Relaxed structures from a DFT study of these cases:
- C on O's site with added F near the interface of amorphous SiO2 on amorphous InGaZnO4 (model 2)
- C on O's site near the interface of amorphous SiO2 on amorphous InGaZnO4 (model 2)

They can include metastable forms and reference structures, such as a clean host or a free molecule. Learned potentials proposed many of the starting structures, and made any amorphous part.

A periodic cell (CFGa20In20O149Si35Zn20, charge +1), relaxed in HSE06:
246
Lattice="11 0 0 0 11 0 0 0 26.7144" pbc="T T T"
In 8.459 5.756 0
O 3.61 9.094 0.033
O 7.046 1.449 0.148
Zn 9.08 1.166 0.158
O 7.29 3.965 0.529
Zn 10.793 3.517 0.593
O 6.793 6.914 0.665
O 6.923 9.471 0.837
Zn 5.949 0.108 0.855
O 9.843 10.557 0.892
Ga 2.644 10.538 1.03
Zn 2.805 7.604 1.171
O 9.901 7.837 1.204
O 4.318 0.053 1.745
O 9.588 2.397 1.725
Zn 2.428 2.619 1.693
O 4.111 6.308 1.68
O 1.576 9.197 1.762
O 1.069 4.109 1.999
O 9.165 5.377 1.992
O 1.715 0.885 2.062
In 8.659 9.226 2.143
Zn 10.903 6.552 2.19
Zn 10.671 0.767 2.336
In 8.03 3.522 2.538
In 5.881 6.731 2.544
O 1.651 6.864 2.916
O 3.591 3.369 2.977
In 3.021 5.316 3.17
O 6.724 2.101 3.3
O 7.611 7.737 3.396
Ga 4.676 10.354 3.449
O 9.117 10.803 3.451
O 6.916 5.178 3.636
Ga 1.786 8.641 3.575
Ga 8.652 6.074 3.727
O 3.686 8.827 3.654
O 6.478 10.284 3.723
In 0.237 3.665 3.837
Zn 4.945 2.467 3.975
Zn 2.02 0.809 4.084
Ga 7.582 0.715 4.163
O 0.314 1.689 4.205
O 10.242 6.816 4.243
O 9.298 4.139 4.324
O 4.623 6.359 4.387
O 3.929 0.711 4.457
O 1.04 10.061 4.559
O 1.751 4.692 5.04
Zn 10.196 0.226 5.11
Zn 7.029 8.797 5.082
Ga 5.922 5.324 5.334
Ga 3.892 7.821 5.403
O 8.643 1.416 5.503
O 1.978 7.899 5.478
O 4.758 3.75 5.559
In 0.429 6.482 5.898
O 5.127 9.155 5.929
Ga 2.957 3.673 6.106
O 6.876 6.911 6.166
O 8.354 9.709 6.177
In 9.056 3.325 6.307
O 6.104 1.097 6.389
O 2.564 1.878 6.442
O 7.172 4.409 6.432
Ga 1.21 9.584 6.404
In 4.292 0.212 6.526
O 0.111 0.079 6.866
O 9.736 5.512 6.916
O 4.228 6.769 6.972
Zn 6.077 2.889 7.095
O 10.989 3.17 7.129
Zn 7.851 0.505 7.207
O 10.964 8.413 7.336
O 2.771 9.983 7.3
Ga 0.931 1.627 7.369
Ga 7.974 5.971 7.357
Zn 5.721 7.949 7.465
Ga 9.2 9.026 7.618
O 1.404 6.258 7.835
O 3.152 4.142 7.874
O 8.154 2.328 7.984
Ga 3.211 5.989 8.243
Zn 0.115 4.785 8.26
O 8.295 7.649 8.527
O 4.349 0.787 8.764
O 8.626 10.349 8.829
Zn 3.255 2.476 8.862
O 7.706 5.2 9.044
Ga 0.771 7.746 9.038
O 5.551 8.973 9.027
O 1.525 1.603 9.135
O 5.809 3.228 9.066
In 3.607 9.76 9.201
Ga 7.638 3.203 9.493
O 2.67 7.854 9.543
O 10.602 6.421 9.704
O 4.242 5.885 9.793
F 0.956 4.082 9.919
Ga 8.776 6.342 10.011
O 0.419 9.218 10.102
In 7.268 9.093 10.151
Zn 10.042 10.621 10.157
Ga 5.141 4.415 10.277
O 9.908 2.554 10.646
C 9.164 3.564 10.645
In 5.142 1.154 10.656
Ga 0.75 2.185 10.684
O 3.92 3.046 10.899
Ga 3.454 7.051 11.132
O 3.459 10.669 11.134
O 7.04 1.943 11.16
O 9.471 4.662 11.187
O 7.946 7.316 11.341
O 0.18 0.587 11.439
Zn 0.342 5.551 11.379
O 8.767 9.885 11.518
O 6.103 10.38 11.479
O 6.054 4.723 11.819
O 2.293 5.707 11.767
In 1.483 10.058 11.756
O 5.079 7.534 12.006
O 1.435 2.955 12.218
Ga 2.948 3.977 12.243
O 2.639 8.404 12.394
In 7.656 0.378 12.54
In 4.533 9.447 12.628
O 10.7 6.748 12.719
Zn 6.813 3.244 12.782
In 9.409 8.331 12.762
In 6.696 6.357 12.907
Zn 1.312 7.344 13.451
O 0.241 9.223 13.517
O 6.272 1.592 13.65
O 1.69 0.293 13.875
In 0.625 2.088 13.921
O 9.707 2.637 13.899
O 7.803 4.449 13.94
O 8.077 7.428 14.133
O 8.435 10.4 14.155
O 4.899 10.479 14.29
In 3.598 5.25 14.363
O 5.366 6.413 14.656
Si 0.85 10.185 14.686
Si 5.289 0.936 14.782
O 4.004 1.927 14.911
Si 8.851 3.614 14.866
O 1.772 3.285 15.127
O 2.259 6.777 15.072
O 10.671 10.985 15.454
Si 9.153 10.391 15.584
Si 8.138 7.7 15.746
O 1.674 9.288 15.722
O 7.992 2.648 15.855
Si 3.046 2.744 15.905
O 9.832 4.504 15.855
O 4.116 8.412 15.892
Si 5.326 7.364 15.992
O 9.271 8.82 16.003
Si 2.571 8.014 16.105
O 6.006 0.965 16.237
O 6.666 8.213 16.18
O 3.904 4.143 16.295
O 8.399 6.43 16.674
O 8.447 0.198 16.762
Si 7.444 1.454 16.78
O 2.674 1.928 17.212
Si 9.432 5.312 17.214
O 4.971 6.358 17.208
Si 4.795 4.797 17.531
O 6.225 4.12 17.595
O 2.335 7.625 17.631
O 10.557 6.083 18.099
O 0.553 0.794 18.326
O 7.401 1.973 18.309
O 8.733 4.301 18.25
Si 1.861 1.753 18.581
Si 7.359 3.556 18.612
O 3.995 4.544 18.884
O 1.366 3.171 19.17
Si 2.498 7.867 19.218
O 9.888 9.727 19.245
Si 10.797 0.049 19.555
O 2.911 1.022 19.568
O 2.97 9.366 19.557
Si 10.802 6.463 19.677
O 1.081 7.432 19.831
O 3.608 6.919 19.87
O 7.019 3.849 20.132
O 9.849 1.105 20.344
Si 3.8 5.383 20.265
O 9.627 7.366 20.353
Si 2.584 10.681 20.413
O 0.032 5.055 20.463
Si 1.192 3.928 20.596
Si 9.282 8.937 20.567
O 0.987 10.638 20.585
O 7.696 9.028 20.922
O 2.546 4.711 21.003
O 5.105 5.346 21.17
Si 6.391 4.441 21.481
O 0.961 2.767 21.698
Si 9.391 0.538 21.797
O 9.837 9.928 21.793
O 3.283 10.805 21.838
O 7.777 0.502 21.91
O 7.435 5.381 22.225
O 5.645 9.871 22.238
Si 7.237 9.977 22.183
O 5.879 3.157 22.302
O 10.069 1.446 22.942
Si 4.42 10.628 22.949
Si 0.489 2.213 23.133
O 8.874 7.376 23.289
O 9.716 4.989 23.365
Si 8.343 5.848 23.465
O 4.973 1.02 23.552
Si 5.358 2.572 23.679
O 7.848 9.668 23.661
O 1.433 1.196 23.991
O 3.999 3.321 24.2
O 0.537 3.453 24.153
O 3.82 9.778 24.171
O 1.046 5.969 24.27
Si 8.929 8.637 24.301
Si 10.867 4.871 24.459
O 10.361 9.159 24.749
O 6.518 2.838 24.782
O 3.351 7.26 24.803
O 7.627 5.615 24.861
Si 4.071 8.638 25.273
Si 2.153 6.338 25.384
O 5.671 8.4 25.381
Si 1.262 1.27 25.613
Si 3.525 3.499 25.723
O 8.249 8.144 25.72
O 2.82 4.928 25.946
O 10.31 4.892 26.001
O 10.855 1.844 26.154
O 2.438 2.344 26.237
O 1.59 10.807 26.214
Si 6.422 2.906 26.395
Si 6.829 8.254 26.467
O 1.414 7.155 26.567
O 4.812 3.155 26.689
In 0.1 9.059 26.665

A periodic cell (CFGa20In20O149Si35Zn20, charge +2, net moment 1 μB), relaxed in HSE06:
246
Lattice="11 0 0 0 11 0 0 0 26.7144" pbc="T T T"
In 8.475 5.822 0.044
Zn 9.064 1.149 0.139
O 7.034 1.481 0.116
O 7.278 3.997 0.541
Zn 10.767 3.507 0.603
O 6.759 6.945 0.678
Zn 5.922 0.153 0.818
O 6.867 9.492 0.842
O 9.818 10.523 0.874
Ga 2.622 10.525 1.014
Zn 2.799 7.609 1.15
O 9.862 7.774 1.165
O 4.302 0.022 1.732
O 9.572 2.367 1.74
Zn 2.4 2.6 1.69
O 4.074 6.305 1.7
O 1.571 9.175 1.77
O 1.039 4.09 2.03
O 9.151 5.359 2.035
O 1.694 0.861 2.065
In 8.62 9.179 2.096
Zn 10.872 6.521 2.201
Zn 10.659 0.724 2.309
In 8.007 3.5 2.52
In 5.853 6.697 2.554
O 1.599 6.84 2.937
O 3.558 3.338 2.99
O 6.696 2.05 3.235
In 2.969 5.287 3.158
O 7.588 7.695 3.403
Ga 4.656 10.301 3.419
O 9.108 10.732 3.423
Ga 1.767 8.606 3.584
O 6.887 5.136 3.654
O 3.666 8.781 3.689
O 6.451 10.237 3.744
Ga 8.627 6.034 3.763
Zn 4.923 2.403 3.944
In 0.196 3.607 3.856
Ga 7.584 0.672 4.064
Zn 2.005 0.762 4.076
O 0.293 1.631 4.216
O 9.258 4.098 4.35
O 10.197 6.779 4.327
O 3.916 0.651 4.44
O 4.577 6.303 4.423
O 1.021 10.01 4.585
O 1.73 4.659 5.038
Zn 10.18 0.167 5.088
Zn 6.995 8.752 5.067
Ga 5.894 5.245 5.323
O 8.6 1.363 5.44
Ga 3.853 7.755 5.444
O 4.764 3.681 5.54
O 1.94 7.843 5.519
In 0.415 6.386 5.931
O 5.103 9.095 5.968
Ga 2.953 3.631 6.064
O 6.818 6.83 6.157
O 8.327 9.652 6.185
In 9.018 3.238 6.311
O 6.041 1.083 6.409
O 2.568 1.825 6.383
Ga 1.182 9.506 6.43
In 4.255 0.146 6.509
O 7.136 4.327 6.513
O 0.076 0.019 6.875
O 0.013 3.145 6.984
O 9.655 5.408 7.018
Zn 7.77 0.397 7.084
Zn 5.997 2.843 7.14
O 4.155 6.747 7.064
Ga 0.924 1.591 7.265
O 2.732 9.933 7.337
Ga 7.905 5.908 7.354
O 10.954 8.361 7.433
Zn 5.696 7.889 7.47
Ga 9.195 8.994 7.62
O 3.222 4.087 7.822
O 1.325 6.147 7.874
O 8.247 2.079 7.996
Zn 0.054 4.647 8.295
Ga 3.161 5.898 8.324
O 8.294 7.583 8.447
O 4.384 0.681 8.754
Zn 3.357 2.426 8.811
O 8.53 10.222 8.886
O 1.537 1.714 9.025
Ga 0.731 7.595 9.12
O 5.513 8.82 9.092
O 5.911 3.138 9.155
O 7.428 5.359 9.172
In 3.599 9.665 9.201
Ga 7.682 2.63 9.602
O 2.649 7.696 9.613
O 10.344 3.312 9.817
O 10.521 6.247 9.815
O 4.234 5.685 9.9
Ga 8.714 6.478 9.927
Ga 5.819 4.787 10.009
F 1.712 4.737 10.051
O 0.326 9.065 10.214
Zn 9.945 10.475 10.152
In 7.169 9.086 10.254
C 9.215 3.584 10.416
Ga 0.678 2.137 10.53
In 5.08 1.125 10.683
O 3.75 2.71 10.822
O 3.376 10.601 11.109
O 7.103 1.809 11.2
Ga 3.598 7.031 11.192
O 0.025 0.639 11.274
O 9.213 4.386 11.359
O 7.985 7.308 11.377
Ga 2.816 4.076 11.45
O 6.025 10.402 11.511
Zn 0.054 5.262 11.557
O 8.71 9.85 11.606
In 1.423 10.07 11.72
O 6.116 4.735 11.817
O 5.214 7.619 11.943
O 1.151 3.262 11.964
O 2.796 5.686 12.306
O 2.662 8.395 12.395
In 7.576 0.283 12.672
O 10.79 6.688 12.737
In 4.488 9.447 12.677
Zn 6.84 3.279 12.83
In 9.454 8.274 12.775
In 6.735 6.341 12.988
Zn 1.36 7.382 13.472
O 0.251 9.266 13.472
O 1.573 0.425 13.712
O 6.283 1.645 13.681
In 0.738 2.325 13.824
O 9.813 2.779 13.899
O 7.812 4.468 14.036
O 8.163 7.402 14.181
O 5.117 10.438 14.287
O 8.431 10.397 14.263
In 3.531 5.343 14.35
O 5.352 6.534 14.608
Si 0.842 10.29 14.619
Si 5.362 0.914 14.83
O 2.093 3.509 14.828
Si 8.914 3.656 14.925
O 3.983 1.747 14.975
O 2.249 6.885 15.131
O 10.687 10.998 15.474
O 1.82 9.459 15.567
Si 9.188 10.382 15.67
Si 3.137 2.786 15.844
Si 8.193 7.692 15.8
O 8.124 2.608 15.879
O 9.902 4.542 15.91
Si 5.348 7.406 15.999
O 4.162 8.483 15.954
Si 2.595 8.155 16.113
O 9.332 8.807 16.061
O 6.715 8.208 16.203
O 6.088 0.997 16.27
O 4.094 4.045 16.297
O 8.437 6.426 16.738
Si 7.528 1.463 16.839
O 8.497 0.18 16.863
O 2.373 2.086 17.04
O 4.963 6.348 17.158
Si 9.501 5.338 17.284
Si 4.893 4.788 17.529
O 6.365 4.219 17.644
O 2.249 7.867 17.635
O 10.617 6.136 18.149
O 0.461 0.853 18.298
O 7.45 2.013 18.349
O 8.847 4.296 18.317
Si 1.765 1.818 18.505
Si 7.45 3.592 18.676
O 4.052 4.515 18.854
O 1.324 3.213 19.179
Si 2.506 7.946 19.23
O 9.893 9.761 19.265
O 2.893 1.05 19.379
Si 10.773 0.103 19.56
O 3.028 9.406 19.649
Si 10.839 6.518 19.733
O 3.62 6.917 19.73
O 1.116 7.489 19.888
O 7.091 3.871 20.192
Si 3.825 5.402 20.202
O 9.829 1.151 20.359
O 9.649 7.41 20.392
Si 2.606 10.787 20.367
O 0.056 5.11 20.52
Si 1.204 3.968 20.612
Si 9.291 8.98 20.592
O 1.009 10.737 20.554
O 7.702 9.07 20.929
O 2.58 4.741 20.962
O 5.132 5.402 21.105
Si 6.378 4.473 21.497
O 0.99 2.812 21.722
O 3.317 0.014 21.781
Si 9.384 0.581 21.814
O 9.849 9.977 21.808
O 7.771 0.543 21.927
O 5.623 9.928 22.202
Si 7.218 10.019 22.178
O 5.804 3.194 22.288
O 7.382 5.404 22.298
Si 4.406 10.695 22.919
O 10.07 1.492 22.951
Si 0.494 2.246 23.144
O 8.848 7.394 23.312
O 9.676 4.993 23.407
Si 8.314 5.871 23.514
O 4.99 1.04 23.601
Si 5.332 2.607 23.684
O 7.816 9.694 23.656
O 1.431 1.219 24
O 3.779 9.788 24.093
O 3.961 3.33 24.209
O 0.525 3.471 24.182
O 1.01 5.986 24.272
Si 8.893 8.667 24.306
Si 10.841 4.883 24.484
O 10.331 9.181 24.746
O 6.499 2.916 24.771
O 3.32 7.275 24.768
O 7.617 5.664 24.924
Si 4.032 8.664 25.218
Si 2.132 6.352 25.368
O 5.631 8.426 25.361
Si 1.244 1.281 25.617
Si 3.502 3.516 25.733
O 8.208 8.203 25.734
O 2.799 4.949 25.949
O 10.304 4.907 26.036
O 10.834 1.845 26.164
O 1.56 10.813 26.214
O 2.417 2.357 26.259
Si 6.412 2.951 26.384
Si 6.776 8.277 26.461
O 1.402 7.171 26.558
In 0.085 9.036 26.644
O 4.798 3.178 26.692
O 3.566 9.107 26.699

A periodic cell (Ga20In20O150Si35Zn20), relaxed in r2SCAN:
245
Lattice="11 0 0 0 11 0 0 0 26.7144" pbc="T T T"
In 10.979 9.019 0.034
O 3.404 9.09 0.009
Zn 9.053 1.153 0.247
O 7.029 1.527 0.159
In 8.444 5.906 0.157
Zn 10.734 3.526 0.594
O 7.223 4.034 0.587
O 6.646 6.984 0.705
O 6.758 9.548 0.906
Zn 5.924 0.285 1.013
O 9.727 10.51 0.993
Ga 2.507 10.508 1.081
Zn 2.662 7.582 1.217
O 9.677 7.736 1.206
O 3.936 6.236 1.647
O 4.23 10.981 1.717
O 9.594 2.392 1.834
Zn 2.37 2.477 1.758
O 1.422 9.152 1.83
O 1.054 4.025 1.986
O 9.117 5.293 2.106
O 1.607 0.8 2.171
In 8.443 9.183 2.236
Zn 10.696 6.569 2.354
Zn 10.577 0.632 2.477
In 7.886 3.393 2.564
In 5.712 6.601 2.56
O 1.474 6.81 2.934
O 3.571 3.285 2.953
In 2.813 5.195 3.112
O 6.611 1.872 3.235
O 7.473 7.577 3.431
Ga 4.573 10.166 3.367
O 6.758 5.012 3.616
O 8.969 10.701 3.567
In 0 3.505 3.696
Ga 1.625 8.566 3.674
O 3.53 8.684 3.677
O 6.369 10.085 3.738
Ga 8.495 5.925 3.836
Zn 4.846 2.286 3.976
O 0.167 1.571 4.284
O 3.865 0.526 4.366
Ga 7.363 0.58 4.367
Zn 1.917 0.78 4.404
O 9.121 3.995 4.386
O 4.446 6.183 4.377
O 10.061 6.716 4.399
O 0.886 9.962 4.735
O 1.541 4.502 4.987
Zn 6.882 8.594 5.112
Zn 10.114 0.081 5.219
Ga 5.752 5.087 5.309
Ga 3.716 7.608 5.445
O 4.647 3.554 5.541
O 1.803 7.712 5.518
O 8.593 1.256 5.604
Ga 2.801 3.437 5.946
In 0.322 6.217 5.996
O 5.012 8.902 5.965
O 6.085 0.902 6.142
O 6.702 6.674 6.098
O 8.216 9.486 6.231
O 2.589 1.624 6.287
In 8.985 3.129 6.396
O 7.055 4.159 6.415
In 4.238 10.964 6.405
Ga 1.029 9.405 6.575
O 9.628 5.177 6.984
O 4.034 6.508 6.996
O 10.804 10.806 7.117
Zn 7.669 0.189 7.215
Zn 6.016 2.651 7.23
Ga 7.833 5.743 7.261
O 2.682 9.734 7.263
Zn 5.572 7.638 7.483
O 10.715 2.832 7.637
O 10.859 8.196 7.561
O 2.857 3.86 7.739
Ga 9.039 8.788 7.702
O 7.83 2.008 8.038
O 1.284 6.009 7.969
Ga 0.062 1.176 8.327
Zn 3.066 2.017 8.288
Ga 3.096 5.597 8.275
O 8.323 7.24 8.382
Zn 0.029 4.48 8.547
O 4.403 0.495 8.559
O 7.218 5.147 8.983
O 8.177 9.917 8.951
O 5.31 3.044 9.058
O 5.336 8.607 9.056
O 1.652 1.091 9.222
Ga 0.541 7.343 9.213
In 3.511 9.598 9.154
Ga 8.404 2.126 9.732
O 4.28 5.844 9.738
O 9.915 1.089 9.84
O 10.494 5.886 9.845
Ga 8.651 5.972 9.849
Ga 5.71 4.62 9.914
O 2.281 7.877 9.91
In 5.208 1.345 10.345
O 8.95 3.81 10.332
Zn 9.592 10.282 10.309
In 6.835 8.817 10.44
O 10.706 8.642 10.511
Ga 1.991 1.171 11.046
Ga 2.494 3.973 10.955
O 3.047 10.458 11.032
O 7.212 1.739 11.101
O 3.484 2.268 11.163
O 8.03 7.01 11.237
Ga 3.713 6.884 11.252
O 5.702 10.505 11.378
In 1.409 9.27 11.582
O 0.978 3.047 11.697
O 6.099 4.655 11.712
O 9.208 3.499 11.753
O 8.401 9.662 11.796
O 0.611 0.276 11.896
O 5.367 7.758 11.88
Zn 10.847 4.601 12.212
O 3.079 5.347 12.221
In 9.601 7.963 12.405
Zn 7.224 3.331 12.594
O 2.842 7.992 12.551
In 7.265 0.207 12.668
O 10.895 6.372 12.702
In 10.591 1.835 12.777
In 4.293 9.637 12.825
In 6.756 6.321 12.864
O 0.402 8.894 13.499
Zn 1.387 7.031 13.593
O 6.336 1.946 13.696
O 9.049 0.705 13.778
O 7.967 4.786 13.829
O 2.603 10.41 13.844
O 10.301 3.479 14.016
O 8.239 7.52 13.982
In 3.539 5.088 14.22
O 5.746 10.546 14.172
O 2.605 3.282 14.458
O 5.295 6.308 14.457
Si 1.268 9.892 14.526
Si 9.09 4.178 14.837
Si 5.732 1.027 14.904
O 0.235 0.071 14.964
Si 9.622 0.018 15.157
O 2.248 6.494 15.261
O 8.974 9.561 15.341
O 4.269 1.43 15.436
Si 8.195 8.157 15.471
O 8.224 3.143 15.731
Si 3.298 2.669 15.757
Si 5.366 7.276 15.786
O 4.085 8.262 15.78
O 6.62 8.263 15.822
O 9.828 5.175 15.905
O 1.533 8.982 15.854
O 6.703 1.075 16.215
O 4.255 3.997 16.194
Si 2.579 7.806 16.195
O 9.291 0.864 16.474
Si 8.044 1.864 16.672
O 8.813 7.349 16.72
O 2.329 2.275 16.972
O 5.327 6.257 17.046
Si 9.431 5.957 17.263
Si 4.871 4.771 17.494
O 2.567 7.533 17.769
O 6.088 3.924 18.065
O 8.086 2.369 18.206
O 8.411 5.071 18.155
O 0.497 0.878 18.258
O 10.65 6.336 18.255
Si 1.776 1.889 18.426
O 3.731 4.849 18.617
Si 7.563 3.815 18.713
O 1.3 3.229 19.197
O 2.921 1.114 19.301
Si 2.646 7.947 19.33
O 9.898 9.803 19.286
Si 10.81 0.144 19.531
O 3.105 9.475 19.547
Si 10.932 6.627 19.833
O 1.204 7.612 19.96
Si 3.856 5.415 20.139
O 3.71 7.016 20.093
O 9.88 1.199 20.349
O 7.511 3.83 20.322
Si 2.653 10.843 20.292
O 9.742 7.481 20.542
O 1.059 10.754 20.505
Si 1.27 3.983 20.631
O 0.178 5.191 20.565
Si 9.331 9.043 20.648
O 5.314 5.163 20.711
O 2.703 4.666 20.974
O 7.733 9.104 20.968
Si 6.508 4.403 21.46
O 3.351 0.05 21.726
Si 9.384 0.653 21.798
O 1.016 2.842 21.751
O 9.88 10.061 21.842
O 7.763 0.59 21.882
O 5.62 9.943 22.223
Si 7.216 10.07 22.194
O 5.836 3.18 22.275
O 7.243 5.466 22.393
O 10.025 1.584 22.942
Si 4.384 10.713 22.921
Si 0.471 2.291 23.165
O 9.586 5.024 23.425
O 8.751 7.44 23.377
O 4.975 1.059 23.6
Si 8.229 5.912 23.589
Si 5.325 2.629 23.686
O 7.814 9.789 23.678
O 1.372 1.233 24.021
O 3.71 9.817 24.085
O 3.944 3.346 24.204
O 0.482 3.519 24.194
O 0.923 6.031 24.271
Si 8.821 8.717 24.374
Si 10.764 4.918 24.501
O 6.487 2.94 24.782
O 3.231 7.304 24.773
O 10.274 9.191 24.819
O 7.578 5.701 25.02
Si 3.924 8.701 25.248
Si 2.049 6.372 25.382
O 5.529 8.491 25.403
Si 1.18 1.279 25.647
Si 3.449 3.517 25.735
O 8.094 8.29 25.78
O 2.721 4.947 25.914
O 10.236 4.925 26.053
O 10.759 1.862 26.166
O 2.374 2.343 26.257
O 1.462 10.816 26.26
Si 6.385 2.988 26.402
Si 6.664 8.341 26.522
O 1.298 7.161 26.579
O 4.76 3.192 26.684
